Relaxed structures: Pnma Ni2Si(001) on R3m ZrCl2(0001)

4 cells of Ni2Si(001) on 7 of ZrCl2(0001), with [1-10] along [10-10]; the film is strained by +0.7% and −4.9% in the plane and +1.8% along its normal. The learned potential PET-MAD placed the film on the substrate, for up to three pairs of terminations. DFT then relaxed up to 6 Å on each side of the interface, with the rest of the substrate held and the rest of the film rigid, and the same atoms of each slab alone.

The interface (56 Cl, 64 Ni, 32 Si and 28 Zr atoms), relaxed in r2SCAN+rVV10:
180
Lattice="0 5.8697 0 -11.8611 -2.9349 0 0 0 51.84" pbc="T T F"
Cl -10.166 -1.958 6.596
Cl -8.472 0.977 6.596
Cl -5.083 0.977 6.596
Cl -1.694 0.977 6.596
Cl -6.777 3.912 6.596
Cl -3.388 3.912 6.596
Cl 0 3.912 6.596
Zr -10.167 0 8.314
Zr -6.778 0 8.314
Zr -3.389 0 8.314
Zr -0.001 0 8.314
Zr -8.473 2.935 8.314
Zr -5.084 2.935 8.314
Zr -1.695 2.935 8.314
Cl -10.166 -1.957 10.027
Cl -8.472 0.978 10.027
Cl -5.083 0.978 10.027
Cl -1.694 0.978 10.027
Cl -6.778 3.913 10.027
Cl -3.389 3.913 10.027
Cl 0 3.913 10.027
Cl -10.167 0 13.051
Cl -6.778 0 13.051
Cl -3.389 0 13.051
Cl 0 0 13.051
Cl -8.472 2.935 13.051
Cl -5.083 2.935 13.051
Cl -1.694 2.935 13.051
Zr -8.472 -0.978 14.765
Zr -5.083 -0.978 14.765
Zr -10.167 1.957 14.765
Zr -6.778 1.957 14.765
Zr -3.389 1.957 14.765
Zr 0 1.957 14.765
Zr -1.694 4.891 14.765
Cl -10.167 0 16.479
Cl -6.778 0 16.479
Cl -3.389 0 16.479
Cl 0 0 16.479
Cl -8.472 2.935 16.479
Cl -5.083 2.935 16.479
Cl -1.694 2.935 16.479
Cl -8.472 -0.978 19.525
Cl -5.083 -0.978 19.525
Cl -10.167 1.957 19.525
Cl -6.778 1.957 19.525
Cl -3.389 1.957 19.525
Cl 0 1.957 19.525
Cl -1.694 4.891 19.525
Zr -10.167 -1.957 21.239
Zr -8.472 0.978 21.239
Zr -5.083 0.978 21.239
Zr -1.694 0.978 21.239
Zr -6.778 3.913 21.239
Zr -3.389 3.913 21.239
Zr 0 3.913 21.239
Cl -8.472 -0.978 22.953
Cl -5.083 -0.978 22.953
Cl -10.167 1.957 22.953
Cl -6.778 1.957 22.953
Cl -3.389 1.957 22.953
Cl 0 1.957 22.953
Cl -1.694 4.891 22.953
Cl -10.171 -1.94 25.956
Cl -8.475 1.001 25.955
Cl -5.085 1.002 25.957
Cl -1.695 0.994 25.954
Cl -6.776 3.937 25.952
Cl -3.394 3.93 25.956
Cl -0.004 3.93 25.952
Zr -10.176 0.02 27.666
Zr -6.776 0.019 27.666
Zr -3.39 0.018 27.663
Zr -0.006 0.009 27.671
Zr -8.466 2.965 27.663
Zr -5.091 2.96 27.674
Zr -1.695 2.953 27.665
Cl -8.479 1.008 29.348
Cl -10.159 -1.943 29.366
Cl -5.077 0.995 29.385
Cl -1.7 0.997 29.369
Cl -3.391 3.927 29.363
Cl -0.009 3.917 29.412
Cl -6.782 3.959 29.42
Ni -6.624 -1.329 32.164
Ni -3.656 0.897 32.21
Ni -9.583 2.37 32.243
Ni -0.655 3.124 32.189
Si -11.039 -1.749 32.52
Si -8.06 0.426 32.517
Si -5.106 2.644 32.509
Si -2.141 4.847 32.504
Ni -10.25 0.249 33.212
Ni -1.367 0.987 33.187
Ni -7.3 2.438 33.204
Ni -4.336 4.65 33.195
Ni -5.825 0.628 33.549
Ni -2.852 2.839 33.544
Ni -8.784 -1.569 33.576
Ni -11.75 2.11 33.573
Si -6.549 -1.422 34.392
Si -3.589 0.786 34.419
Si -9.518 2.252 34.443
Si -0.623 2.987 34.406
Ni -11.034 -1.717 34.849
Ni -8.064 0.48 34.846
Ni -5.098 2.676 34.837
Ni -2.138 4.882 34.837
Ni -4.67 -0.841 35.622
Ni -10.603 0.629 35.633
Ni -1.701 1.365 35.62
Ni -7.625 2.834 35.628
Si -9.165 -1.108 36.043
Si -6.199 1.091 36.04
Si -3.235 3.292 36.04
Si -0.273 5.495 36.044
Ni -6.963 -0.928 36.709
Ni -4 1.271 36.712
Ni -9.933 2.742 36.72
Ni -1.038 3.472 36.711
Ni -11.417 -1.296 37.312
Ni -2.519 -0.563 37.306
Ni -8.45 0.904 37.309
Ni -5.484 3.104 37.306
Si -4.723 -0.735 37.964
Si -10.653 0.732 37.964
Si -1.758 1.466 37.964
Si -7.688 2.933 37.964
Ni -9.127 -1.22 38.38
Ni -6.162 0.981 38.38
Ni -3.196 3.183 38.38
Ni -0.231 5.384 38.38
Ni -6.587 -1.362 39.199
Ni -3.621 0.839 39.199
Ni -9.552 2.306 39.199
Ni -0.656 3.04 39.199
Si -10.991 -1.848 39.616
Si -8.026 0.353 39.616
Si -5.061 2.554 39.616
Si -2.095 4.755 39.616
Ni -10.223 0.177 40.276
Ni -1.328 0.911 40.276
Ni -7.258 2.378 40.276
Ni -4.293 4.579 40.276
Ni -8.741 -1.665 40.817
Ni -5.775 0.536 40.817
Ni -11.706 2.004 40.817
Ni -2.81 2.738 40.817
Si -6.557 -1.466 41.544
Si -3.591 0.736 41.544
Si -9.522 2.203 41.544
Si -0.626 2.937 41.544
Ni -11.038 -1.748 41.917
Ni -8.072 0.453 41.917
Ni -5.107 2.654 41.917
Ni -2.142 4.855 41.917
Ni -4.677 -0.877 42.738
Ni -10.607 0.59 42.738
Ni -1.712 1.324 42.738
Ni -7.642 2.792 42.738
Si -9.142 -1.189 43.101
Si -6.176 1.012 43.101
Si -3.211 3.213 43.101
Si -0.246 5.414 43.101
Ni -6.964 -0.991 43.974
Ni -3.999 1.21 43.974
Ni -9.929 2.678 43.974
Ni -1.033 3.412 43.974
Ni -11.421 -1.334 44.328
Ni -2.525 -0.6 44.328
Ni -8.455 0.867 44.328
Ni -5.49 3.069 44.328
Si -4.715 -0.797 45.078
Si -10.646 0.67 45.078
Si -1.75 1.404 45.078
Si -7.681 2.871 45.078
Ni -9.154 -1.236 45.302
Ni -6.188 0.965 45.302
Ni -3.223 3.166 45.302
Ni -0.258 5.368 45.302

The strained slab of Pnma Ni2Si(001) alone (64 Ni and 32 Si atoms), relaxed in r2SCAN+rVV10:
96
Lattice="0 5.8697 0 -11.8611 -2.9349 0 0 0 26.88" pbc="T T F"
Ni -6.61 -1.305 6.892
Ni -3.645 0.896 6.892
Ni -9.576 2.364 6.892
Ni -0.68 3.098 6.892
Si -11.04 -1.759 7.128
Si -8.074 0.442 7.128
Si -5.109 2.644 7.129
Si -2.144 4.845 7.129
Ni -10.262 0.244 7.855
Ni -1.366 0.978 7.855
Ni -7.297 2.445 7.854
Ni -4.331 4.646 7.855
Ni -8.784 -1.564 8.218
Ni -5.819 0.637 8.218
Ni -11.75 2.104 8.218
Ni -2.854 2.838 8.218
Si -6.563 -1.408 9.091
Si -3.598 0.793 9.091
Si -9.528 2.261 9.091
Si -0.632 2.994 9.091
Ni -11.04 -1.714 9.481
Ni -8.075 0.487 9.481
Ni -5.109 2.688 9.481
Ni -2.144 4.889 9.481
Ni -4.675 -0.833 10.283
Ni -10.606 0.635 10.283
Ni -1.71 1.368 10.283
Ni -7.64 2.836 10.283
Si -9.176 -1.101 10.692
Si -6.211 1.1 10.692
Si -3.246 3.301 10.692
Si -0.28 5.502 10.692
Ni -6.98 -0.918 11.369
Ni -4.015 1.283 11.369
Ni -9.945 2.751 11.369
Ni -1.05 3.484 11.369
Ni -11.431 -1.289 11.959
Ni -2.535 -0.555 11.959
Ni -8.465 0.912 11.959
Ni -5.5 3.114 11.959
Si -4.739 -0.726 12.618
Si -10.669 0.741 12.618
Si -1.774 1.475 12.618
Si -7.704 2.943 12.618
Ni -9.143 -1.21 13.034
Ni -6.178 0.991 13.034
Ni -3.212 3.192 13.034
Ni -0.247 5.393 13.034
Ni -6.603 -1.353 13.852
Ni -3.637 0.848 13.852
Ni -9.568 2.316 13.852
Ni -0.672 3.049 13.852
Si -11.007 -1.839 14.27
Si -8.042 0.363 14.27
Si -5.077 2.564 14.27
Si -2.111 4.765 14.27
Ni -10.239 0.187 14.93
Ni -1.344 0.92 14.93
Ni -7.274 2.388 14.93
Ni -4.309 4.589 14.93
Ni -8.757 -1.655 15.47
Ni -5.791 0.546 15.47
Ni -11.722 2.013 15.47
Ni -2.826 2.747 15.47
Si -6.573 -1.456 16.198
Si -3.607 0.745 16.198
Si -9.538 2.212 16.198
Si -0.642 2.946 16.198
Ni -11.054 -1.739 16.571
Ni -8.088 0.463 16.571
Ni -5.123 2.664 16.571
Ni -2.158 4.865 16.571
Ni -4.693 -0.868 17.391
Ni -10.623 0.6 17.391
Ni -1.728 1.334 17.391
Ni -7.658 2.801 17.391
Si -9.158 -1.18 17.755
Si -6.192 1.021 17.755
Si -3.227 3.222 17.755
Si -0.262 5.423 17.755
Ni -6.98 -0.981 18.628
Ni -4.015 1.22 18.628
Ni -9.945 2.687 18.628
Ni -1.049 3.421 18.628
Ni -11.436 -1.324 18.981
Ni -2.541 -0.591 18.981
Ni -8.471 0.877 18.981
Ni -5.506 3.078 18.981
Si -4.731 -0.788 19.731
Si -10.662 0.68 19.731
Si -1.766 1.413 19.731
Si -7.697 2.881 19.731
Ni -9.169 -1.226 19.956
Ni -6.204 0.975 19.956
Ni -3.239 3.176 19.956
Ni -0.274 5.377 19.956

The interface (56 Cl, 64 Ni, 32 Si and 28 Zr atoms), relaxed in r2SCAN+rVV10:
180
Lattice="0 5.8697 0 -11.8611 -2.9349 0 0 0 51.84" pbc="T T F"
Cl -10.166 -1.958 6.585
Cl -8.472 0.977 6.585
Cl -5.083 0.977 6.585
Cl -1.694 0.977 6.585
Cl -6.777 3.912 6.585
Cl -3.388 3.912 6.585
Cl 0 3.912 6.585
Zr -10.167 0 8.303
Zr -6.778 0 8.303
Zr -3.389 0 8.303
Zr -0.001 0 8.303
Zr -8.473 2.935 8.303
Zr -5.084 2.935 8.303
Zr -1.695 2.935 8.303
Cl -10.166 -1.957 10.016
Cl -8.472 0.978 10.016
Cl -5.083 0.978 10.016
Cl -1.694 0.978 10.016
Cl -6.778 3.913 10.016
Cl -3.389 3.913 10.016
Cl 0 3.913 10.016
Cl -10.167 0 13.04
Cl -6.778 0 13.04
Cl -3.389 0 13.04
Cl 0 0 13.04
Cl -8.472 2.935 13.04
Cl -5.083 2.935 13.04
Cl -1.694 2.935 13.04
Zr -8.472 -0.978 14.754
Zr -5.083 -0.978 14.754
Zr -10.167 1.957 14.754
Zr -6.778 1.957 14.754
Zr -3.389 1.957 14.754
Zr 0 1.957 14.754
Zr -1.694 4.891 14.754
Cl -10.167 0 16.468
Cl -6.778 0 16.468
Cl -3.389 0 16.468
Cl 0 0 16.468
Cl -8.472 2.935 16.468
Cl -5.083 2.935 16.468
Cl -1.694 2.935 16.468
Cl -8.472 -0.978 19.514
Cl -5.083 -0.978 19.514
Cl -10.167 1.957 19.514
Cl -6.778 1.957 19.514
Cl -3.389 1.957 19.514
Cl 0 1.957 19.514
Cl -1.694 4.891 19.514
Zr -10.167 -1.957 21.228
Zr -8.472 0.978 21.228
Zr -5.083 0.978 21.228
Zr -1.694 0.978 21.228
Zr -6.778 3.913 21.228
Zr -3.389 3.913 21.228
Zr 0 3.913 21.228
Cl -8.472 -0.978 22.942
Cl -5.083 -0.978 22.942
Cl -10.167 1.957 22.942
Cl -6.778 1.957 22.942
Cl -3.389 1.957 22.942
Cl 0 1.957 22.942
Cl -1.694 4.891 22.942
Cl -8.519 0.996 25.934
Cl -5.098 0.966 25.899
Cl -6.817 3.921 25.904
Cl -3.384 3.894 25.925
Cl -10.212 -1.94 25.969
Cl -1.696 0.972 25.956
Cl -0.027 3.915 25.982
Zr -6.804 0.011 27.615
Zr -3.407 -0.015 27.63
Zr -5.117 2.928 27.599
Zr -8.492 2.956 27.645
Zr -10.184 0.02 27.682
Zr -0.03 0.001 27.698
Zr -1.72 2.91 27.686
Cl -5.107 0.969 29.294
Cl -6.782 3.933 29.323
Cl -3.472 3.894 29.328
Cl -10.18 -1.929 29.39
Cl -1.761 0.921 29.443
Cl -8.439 1.033 29.386
Cl -0.024 3.896 29.408
Ni -10.703 -0.698 31.923
Ni -1.8 0.108 31.884
Ni -7.764 1.49 31.879
Ni -4.758 3.743 31.94
Si -11.494 -2.681 32.518
Si -8.536 -0.496 32.518
Si -5.574 1.735 32.471
Si -2.582 3.974 32.516
Ni -4.119 0.003 32.923
Ni -10.052 1.444 32.92
Ni -1.146 2.213 32.925
Ni -7.081 3.638 32.903
Ni -9.553 -2.15 33.695
Ni -6.595 0.072 33.658
Ni -3.622 2.287 33.667
Ni -0.664 4.491 33.689
Si -11.101 -0.175 34.111
Si -2.203 0.563 34.099
Si -8.123 2.003 34.089
Si -5.172 4.231 34.114
Ni -11.853 -2.201 34.846
Ni -8.889 -0.012 34.84
Ni -5.916 2.192 34.825
Ni -2.955 4.403 34.846
Ni -4.435 0.368 35.389
Ni -10.366 1.833 35.388
Ni -1.47 2.572 35.39
Ni -7.396 4.031 35.375
Si -9.604 -2.007 36.035
Si -6.643 0.195 36.018
Si -3.679 2.4 36.021
Si -0.711 4.601 36.035
Ni -2.138 0.454 36.446
Ni -8.067 1.919 36.443
Ni -5.104 4.12 36.45
Ni -11.031 -0.283 36.45
Ni -11.448 -2.636 37.288
Ni -8.479 -0.434 37.284
Ni -5.52 1.766 37.281
Ni -2.555 3.967 37.287
Si -3.984 -0.181 37.695
Si -9.914 1.287 37.695
Si -1.018 2.021 37.695
Si -6.949 3.488 37.695
Ni -6.181 -0.357 38.355
Ni -3.216 1.845 38.355
Ni -9.147 3.312 38.355
Ni -0.251 4.046 38.355
Ni -10.631 -0.724 38.943
Ni -1.735 0.01 38.943
Ni -7.665 1.477 38.943
Ni -4.7 3.678 38.943
Si -11.398 -2.749 39.603
Si -8.433 -0.548 39.603
Si -5.467 1.653 39.603
Si -2.502 3.855 39.603
Ni -4.028 -0.062 40.021
Ni -9.959 1.406 40.021
Ni -1.063 2.139 40.021
Ni -6.994 3.607 40.021
Ni -9.524 -2.143 40.834
Ni -6.558 0.059 40.834
Ni -3.593 2.26 40.834
Ni -0.628 4.461 40.834
Si -11.046 -0.207 41.252
Si -2.15 0.526 41.252
Si -8.081 1.994 41.252
Si -5.115 4.195 41.252
Ni -11.815 -2.225 41.914
Ni -8.849 -0.024 41.914
Ni -5.884 2.177 41.914
Ni -2.919 4.378 41.914
Ni -4.402 0.337 42.449
Ni -10.333 1.804 42.449
Ni -1.437 2.538 42.449
Ni -7.368 4.006 42.449
Si -9.575 -2.038 43.154
Si -6.61 0.163 43.154
Si -3.645 2.364 43.154
Si -0.68 4.565 43.154
Ni -10.988 -0.321 43.601
Ni -2.092 0.413 43.601
Ni -8.023 1.88 43.601
Ni -5.057 4.081 43.601
Ni -11.479 -2.609 44.374
Ni -8.514 -0.408 44.374
Ni -5.549 1.793 44.374
Ni -2.584 3.994 44.374
Si -4.028 -0.134 44.797
Si -9.958 1.334 44.797
Si -1.063 2.068 44.797
Si -6.993 3.535 44.797
Ni -6.213 -0.325 45.319
Ni -3.247 1.876 45.319
Ni -9.178 3.344 45.319
Ni -0.282 4.077 45.319

The strained slab of Pnma Ni2Si(001) alone (64 Ni and 32 Si atoms), relaxed in r2SCAN+rVV10:
96
Lattice="0 5.8697 0 -11.8611 -2.9349 0 0 0 26.88" pbc="T T F"
Ni -10.751 -0.648 6.75
Ni -1.855 0.086 6.751
Ni -7.786 1.553 6.751
Ni -4.82 3.754 6.75
Si -11.511 -2.684 7.216
Si -8.545 -0.483 7.216
Si -5.58 1.718 7.216
Si -2.615 3.919 7.216
Ni -4.146 0.002 7.701
Ni -10.076 1.47 7.7
Ni -1.18 2.204 7.701
Ni -7.111 3.671 7.701
Ni -9.583 -2.115 8.455
Ni -6.618 0.086 8.455
Ni -3.653 2.287 8.455
Ni -0.688 4.488 8.455
Si -11.132 -0.155 8.915
Si -2.236 0.578 8.915
Si -8.166 2.046 8.915
Si -5.201 4.247 8.915
Ni -8.905 0.001 9.606
Ni -0.009 0.735 9.606
Ni -5.94 2.202 9.606
Ni -2.974 4.404 9.606
Ni -7.421 -1.825 10.17
Ni -4.456 0.376 10.17
Ni -10.386 1.844 10.17
Ni -1.49 2.577 10.17
Si -9.636 -1.988 10.807
Si -6.671 0.213 10.807
Si -3.706 2.414 10.807
Si -0.74 4.615 10.807
Ni -11.06 -0.267 11.243
Ni -2.164 0.467 11.243
Ni -8.095 1.934 11.243
Ni -5.13 4.135 11.243
Ni -11.484 -2.616 12.064
Ni -8.519 -0.415 12.064
Ni -5.553 1.786 12.064
Ni -2.588 3.987 12.064
Si -4.02 -0.158 12.483
Si -9.95 1.31 12.483
Si -1.054 2.043 12.483
Si -6.985 3.511 12.483
Ni -6.217 -0.334 13.144
Ni -3.252 1.867 13.144
Ni -9.182 3.335 13.144
Ni -0.286 4.068 13.144
Ni -10.666 -0.701 13.732
Ni -1.771 0.032 13.732
Ni -7.701 1.5 13.732
Ni -4.736 3.701 13.732
Si -11.434 -2.726 14.392
Si -8.468 -0.525 14.392
Si -5.503 1.676 14.392
Si -2.538 3.877 14.392
Ni -4.064 -0.039 14.809
Ni -9.995 1.428 14.809
Ni -1.099 2.162 14.809
Ni -7.029 3.629 14.809
Ni -9.559 -2.12 15.623
Ni -6.594 0.081 15.623
Ni -3.629 2.282 15.623
Ni -0.663 4.484 15.623
Si -11.082 -0.185 16.041
Si -2.186 0.549 16.041
Si -8.117 2.017 16.041
Si -5.151 4.218 16.041
Ni -11.851 -2.203 16.703
Ni -8.885 -0.002 16.703
Ni -5.92 2.199 16.703
Ni -2.955 4.401 16.703
Ni -4.438 0.36 17.238
Ni -10.369 1.827 17.238
Ni -1.473 2.561 17.238
Ni -7.403 4.028 17.238
Si -9.611 -2.016 17.942
Si -6.646 0.186 17.942
Si -3.681 2.387 17.942
Si -0.715 4.588 17.942
Ni -11.024 -0.298 18.389
Ni -2.128 0.435 18.389
Ni -8.058 1.903 18.389
Ni -5.093 4.104 18.389
Ni -11.515 -2.587 19.163
Ni -8.55 -0.385 19.163
Ni -5.585 1.816 19.163
Ni -2.619 4.017 19.163
Si -4.064 -0.111 19.585
Si -9.994 1.357 19.585
Si -1.098 2.09 19.585
Si -7.029 3.558 19.585
Ni -6.248 -0.302 20.108
Ni -3.283 1.899 20.108
Ni -9.214 3.366 20.108
Ni -0.318 4.1 20.108

The interface (56 Cl, 64 Ni, 32 Si and 28 Zr atoms), relaxed in r2SCAN+rVV10:
180
Lattice="0 5.8697 0 -11.8611 -2.9349 0 0 0 53.76" pbc="T T F"
Cl -10.166 -1.958 7.323
Cl -8.472 0.977 7.323
Cl -5.083 0.977 7.323
Cl -1.694 0.977 7.323
Cl -6.777 3.912 7.323
Cl -3.388 3.912 7.323
Cl 0 3.912 7.323
Zr -10.167 0 9.04
Zr -6.778 0 9.04
Zr -3.389 0 9.04
Zr -0.001 0 9.04
Zr -8.473 2.935 9.04
Zr -5.084 2.935 9.04
Zr -1.695 2.935 9.04
Cl -10.166 -1.957 10.754
Cl -8.472 0.978 10.754
Cl -5.083 0.978 10.754
Cl -1.694 0.978 10.754
Cl -6.778 3.913 10.754
Cl -3.389 3.913 10.754
Cl 0 3.913 10.754
Cl -10.167 0 13.777
Cl -6.778 0 13.777
Cl -3.389 0 13.777
Cl 0 0 13.777
Cl -8.472 2.935 13.777
Cl -5.083 2.935 13.777
Cl -1.694 2.935 13.777
Zr -8.472 -0.978 15.491
Zr -5.083 -0.978 15.491
Zr -10.167 1.957 15.491
Zr -6.778 1.957 15.491
Zr -3.389 1.957 15.491
Zr 0 1.957 15.491
Zr -1.694 4.891 15.491
Cl -10.167 0 17.205
Cl -6.778 0 17.205
Cl -3.389 0 17.205
Cl 0 0 17.205
Cl -8.472 2.935 17.205
Cl -5.083 2.935 17.205
Cl -1.694 2.935 17.205
Cl -8.472 -0.978 20.252
Cl -5.083 -0.978 20.252
Cl -10.167 1.957 20.252
Cl -6.778 1.957 20.252
Cl -3.389 1.957 20.252
Cl 0 1.957 20.252
Cl -1.694 4.891 20.252
Zr -10.167 -1.957 21.965
Zr -8.472 0.978 21.965
Zr -5.083 0.978 21.965
Zr -1.694 0.978 21.965
Zr -6.778 3.913 21.965
Zr -3.389 3.913 21.965
Zr 0 3.913 21.965
Cl -8.472 -0.978 23.68
Cl -5.083 -0.978 23.68
Cl -10.167 1.957 23.68
Cl -6.778 1.957 23.68
Cl -3.389 1.957 23.68
Cl 0 1.957 23.68
Cl -1.694 4.891 23.68
Cl -10.171 -1.948 26.705
Cl -11.858 0.983 26.704
Cl -8.484 0.989 26.695
Cl -5.085 0.983 26.674
Cl -1.685 0.981 26.692
Cl -6.789 3.921 26.681
Cl -3.379 3.917 26.679
Zr -10.166 0.008 28.421
Zr -6.782 0.01 28.392
Zr -3.388 0.003 28.391
Zr 0 0.004 28.418
Zr -8.474 2.942 28.411
Zr -5.081 2.946 28.382
Zr -1.697 2.935 28.408
Cl -10.164 -1.949 30.13
Cl -8.463 0.988 30.13
Cl -5.086 0.991 30.076
Cl -1.708 0.972 30.119
Cl -6.763 3.925 30.092
Cl -3.402 3.921 30.106
Cl -0.008 3.912 30.122
Si -7.817 -1.743 33.307
Si -4.841 0.458 33.307
Si -10.773 1.932 33.291
Si -1.869 2.668 33.295
Ni -9.272 0.115 33.621
Ni -0.373 0.848 33.624
Ni -6.306 2.313 33.635
Ni -3.34 4.518 33.617
Ni -9.771 -2.209 34.408
Ni -6.801 -0.014 34.402
Ni -3.832 2.192 34.4
Ni -0.87 4.397 34.405
Si -11.178 -0.448 34.739
Si -2.282 0.285 34.737
Si -8.211 1.747 34.745
Si -5.242 3.95 34.743
Ni -4.435 0.046 35.54
Ni -10.367 1.514 35.532
Ni -1.471 2.248 35.532
Ni -7.399 3.713 35.538
Ni -11.839 -2.52 36.078
Ni -8.872 -0.32 36.076
Ni -5.906 1.879 36.082
Ni -2.942 4.082 36.074
Si -9.632 -2.35 36.738
Si -6.666 -0.15 36.738
Si -3.699 2.052 36.736
Si -0.735 4.253 36.737
Ni -11.156 -0.409 37.127
Ni -2.26 0.323 37.127
Ni -8.191 1.792 37.129
Ni -5.224 3.992 37.128
Ni -7.774 -1.729 37.984
Ni -4.808 0.472 37.985
Ni -10.739 1.94 37.982
Ni -1.843 2.674 37.982
Si -9.308 0.223 38.384
Si -0.412 0.957 38.384
Si -6.343 2.425 38.385
Si -3.376 4.625 38.383
Ni -10.067 -1.807 39.053
Ni -7.101 0.394 39.053
Ni -4.136 2.595 39.053
Ni -1.171 4.796 39.053
Ni -11.549 0.027 39.64
Ni -2.653 0.761 39.64
Ni -8.584 2.228 39.64
Ni -5.619 4.429 39.64
Si -7.817 -1.616 40.302
Si -4.852 0.585 40.302
Si -10.783 2.053 40.302
Si -1.887 2.787 40.302
Ni -9.256 0.101 40.719
Ni -0.36 0.835 40.719
Ni -6.291 2.302 40.719
Ni -3.326 4.503 40.719
Ni -9.697 -2.217 41.528
Ni -6.732 -0.015 41.528
Ni -3.766 2.186 41.528
Ni -0.801 4.387 41.528
Si -11.143 -0.48 41.923
Si -2.247 0.254 41.923
Si -8.178 1.721 41.923
Si -5.213 3.923 41.923
Ni -4.447 0.077 42.623
Ni -10.378 1.544 42.623
Ni -1.482 2.278 42.623
Ni -7.413 3.745 42.623
Ni -8.899 -0.297 43.175
Ni -0.003 0.437 43.175
Ni -5.934 1.904 43.175
Ni -2.969 4.105 43.175
Si -9.665 -2.311 43.855
Si -6.699 -0.11 43.855
Si -3.734 2.091 43.855
Si -0.769 4.292 43.855
Ni -11.2 -0.369 44.195
Ni -2.304 0.365 44.195
Ni -8.234 1.833 44.195
Ni -5.269 4.034 44.195
Ni -7.805 -1.694 45.102
Ni -4.839 0.507 45.102
Ni -10.77 1.975 45.102
Ni -1.874 2.709 45.102
Si -9.363 0.272 45.674
Si -0.467 1.005 45.674
Si -6.397 2.473 45.674
Si -3.432 4.674 45.674
Ni -10.098 -1.787 46.043
Ni -7.132 0.414 46.043
Ni -4.167 2.616 46.043
Ni -1.202 4.817 46.043
Ni -5.666 -1.377 46.48
Ni -11.597 0.09 46.48
Ni -2.701 0.824 46.48
Ni -8.631 2.291 46.48

The strained slab of Pnma Ni2Si(001) alone (64 Ni and 32 Si atoms), relaxed in r2SCAN+rVV10:
96
Lattice="0 5.8697 0 -11.8611 -2.9349 0 0 0 26.88" pbc="T T F"
Si -7.821 -1.742 6.8
Si -4.856 0.459 6.8
Si -10.787 1.927 6.8
Si -1.891 2.66 6.8
Ni -9.283 0.11 7.149
Ni -0.387 0.844 7.149
Ni -6.317 2.312 7.149
Ni -3.352 4.513 7.149
Ni -9.779 -2.215 7.918
Ni -6.814 -0.014 7.918
Ni -3.848 2.188 7.918
Ni -0.883 4.389 7.918
Si -11.189 -0.456 8.268
Si -2.293 0.278 8.268
Si -8.223 1.745 8.268
Si -5.258 3.946 8.268
Ni -4.455 0.047 9.047
Ni -10.385 1.515 9.047
Ni -1.49 2.249 9.047
Ni -7.42 3.716 9.047
Ni -11.857 -2.521 9.598
Ni -8.892 -0.319 9.598
Ni -5.926 1.882 9.598
Ni -2.961 4.083 9.598
Si -9.649 -2.351 10.253
Si -6.684 -0.15 10.253
Si -3.718 2.051 10.254
Si -0.753 4.252 10.253
Ni -11.175 -0.409 10.649
Ni -2.28 0.324 10.649
Ni -8.21 1.792 10.649
Ni -5.245 3.993 10.649
Ni -7.792 -1.73 11.5
Ni -4.827 0.472 11.5
Ni -10.757 1.939 11.5
Ni -1.862 2.673 11.5
Si -9.327 0.222 11.904
Si -0.431 0.956 11.904
Si -6.362 2.423 11.904
Si -3.396 4.624 11.904
Ni -10.085 -1.81 12.573
Ni -7.12 0.392 12.573
Ni -4.155 2.593 12.573
Ni -1.19 4.794 12.573
Ni -11.568 0.025 13.16
Ni -2.672 0.758 13.16
Ni -8.603 2.226 13.16
Ni -5.637 4.427 13.16
Si -7.836 -1.618 13.822
Si -4.871 0.583 13.822
Si -10.802 2.05 13.822
Si -1.906 2.784 13.822
Ni -9.275 0.099 14.238
Ni -0.379 0.832 14.238
Ni -6.31 2.3 14.238
Ni -3.345 4.501 14.238
Ni -9.716 -2.219 15.048
Ni -6.75 -0.018 15.048
Ni -3.785 2.183 15.048
Ni -0.82 4.385 15.048
Si -11.162 -0.482 15.442
Si -2.266 0.252 15.442
Si -8.197 1.719 15.442
Si -5.231 3.92 15.442
Ni -4.466 0.074 16.142
Ni -10.397 1.542 16.142
Ni -1.501 2.276 16.142
Ni -7.431 3.743 16.142
Ni -8.918 -0.299 16.695
Ni -0.022 0.434 16.695
Ni -5.953 1.902 16.695
Ni -2.987 4.103 16.695
Si -9.684 -2.313 17.375
Si -6.718 -0.112 17.375
Si -3.753 2.089 17.375
Si -0.788 4.29 17.375
Ni -11.218 -0.371 17.715
Ni -2.323 0.363 17.715
Ni -8.253 1.83 17.715
Ni -5.288 4.031 17.715
Ni -7.824 -1.696 18.621
Ni -4.858 0.505 18.621
Ni -10.789 1.973 18.621
Ni -1.893 2.706 18.621
Si -9.382 0.269 19.194
Si -0.486 1.003 19.194
Si -6.416 2.47 19.194
Si -3.451 4.672 19.194
Ni -10.117 -1.789 19.562
Ni -7.151 0.412 19.562
Ni -4.186 2.613 19.562
Ni -1.221 4.814 19.562
Ni -5.685 -1.38 20
Ni -11.615 0.088 20
Ni -2.72 0.821 20
Ni -8.65 2.289 20
